Relaxed structures from a DFT study of the aqueous oxidation of the Ga-As bond of Ga(OH)2(H2O)-AsH2 (a cluster model of GaAs) by H2O2; no further explicit waters, multistep oxidation

They can include metastable forms and fragments. Learned potentials proposed many of the starting structures.

The reactants' complex (1 As, 1 Ga, 8 H and 5 O atoms, singlet), relaxed in B3LYP-D4 in a continuum of water:
15
pbc="F F F"
O 1.65 -0.677 -0.472
Ga -0.164 -0.86 -0.049
O -0.673 0.99 -0.852
O -0.038 -0.334 1.747
As -1.62 -2.613 -0.853
O 2.319 1.606 0.738
O 0.987 2.044 1.096
H 1.828 -0.786 -1.418
H -1.613 1.227 -0.774
H -0.878 -0.409 2.222
H 0.611 1.252 1.584
H -1.527 -2.095 -2.287
H -2.863 -1.778 -0.555
H 2.15 0.779 0.19
H -0.169 1.655 -0.319

The products' complex (1 As, 1 Ga, 8 H and 5 O atoms, singlet), relaxed in B3LYP-D4 in a continuum of water:
15
pbc="F F F"
O 0.246 -1.546 -2.077
Ga 0.478 -0.086 -0.988
O 2.288 0.18 -0.835
O -0.592 1.403 -1.3
As 0.392 -1.689 2.105
O -1.659 1.652 1.168
O -0.283 -0.562 0.75
H -0.691 -1.705 -2.265
H 2.49 0.957 -0.293
H -0.114 2.106 -1.765
H -1.39 1.781 0.221
H 1.854 -1.332 1.844
H 0.457 -2.891 1.169
H -2.623 1.554 1.153
H -0.851 0.18 1.113

An intermediate (1 As, 1 Ga, 8 H and 5 O atoms, singlet), relaxed in B3LYP-D4 in a continuum of water:
15
pbc="F F F"
O -0.569 1.809 -0.861
Ga -0.878 0.042 -0.404
O 0.838 -0.776 -1.118
O 2.662 0.396 0.328
As -2.709 -1.327 -1.207
O 0.474 0.876 1.92
O -0.586 -0.023 1.482
H 1.98 0.648 0.995
H 3.28 -0.185 0.798
H 1.641 -0.41 -0.62
H -0.939 2.014 -1.732
H -3.709 -0.645 -0.277
H -2.404 -2.427 -0.192
H 0.873 -1.744 -1.037
H 0.047 1.751 1.926

An intermediate (1 As, 1 Ga, 8 H and 5 O atoms, singlet), relaxed in B3LYP-D4 in a continuum of water:
15
pbc="F F F"
O 1.853 2.136 -0.36
Ga 0.31 1.201 0.004
O -1.138 2.308 0.248
O -0.206 0.365 -1.705
As 0.512 -0.67 1.605
O -0.261 -2.122 1.111
O -1.22 -1.902 -1.252
H 2.635 1.565 -0.313
H -1.234 2.579 1.173
H -0.646 -0.574 -1.585
H 0.526 0.27 -2.338
H -0.024 -0.299 2.969
H 1.955 -0.992 1.918
H -2.186 -1.844 -1.186
H -0.875 -2.02 -0.289

An intermediate (1 As, 1 Ga, 8 H and 5 O atoms, singlet), relaxed in B3LYP-D4 in a continuum of water:
15
pbc="F F F"
O -1.408 -2.162 -1.422
Ga -0.984 -0.771 -0.286
O -2.415 0.336 0.056
O -0.333 -1.231 1.394
As 0.836 0.599 -1.397
O 1.623 1.751 -0.28
O 1.037 0.932 2.209
H -0.623 -2.674 -1.67
H -2.785 0.709 -0.758
H 0.26 -1.997 1.359
H 0.517 0.111 1.986
H 0.452 1.525 -2.516
H 2.009 -0.134 -1.993
H 1.408 1.487 0.661
H 0.408 1.519 2.656

An intermediate (1 As, 1 Ga, 8 H and 5 O atoms, singlet), relaxed in B3LYP-D4 in a continuum of water:
15
pbc="F F F"
O 0.34 1.531 0.778
Ga -0.72 0.32 -0.166
O -1.261 -0.924 1.123
O 2.726 0.314 0.578
As -1.877 0.878 -2.212
O 0.7 -2.278 0.048
O 0.891 -1.027 -0.647
H -2.135 -1.292 0.925
H -0.081 -2.03 0.631
H 3.021 -0.073 1.417
H 1.966 0.914 0.81
H -2.985 -0.131 -1.925
H -2.631 2.015 -1.526
H 0.328 2.41 0.369
H 1.72 -0.628 -0.202

A reactant or product on its own (1 As, 1 Ga, 6 H and 4 O atoms, singlet), relaxed in B3LYP-D4 in a continuum of water:
12
pbc="F F F"
O -0.079 -0.867 1.771
Ga -0.787 -0.239 0.195
O -0.815 -1.512 -1.132
O -2.324 0.774 0.22
O 0.612 1.08 -0.245
As 2.439 0.786 -0.707
H -0.545 -1.657 2.083
H -1.361 -1.231 -1.882
H -2.35 1.36 0.991
H 0.284 1.888 -0.673
H 2.171 -0.598 -1.289
H 2.756 0.215 0.669
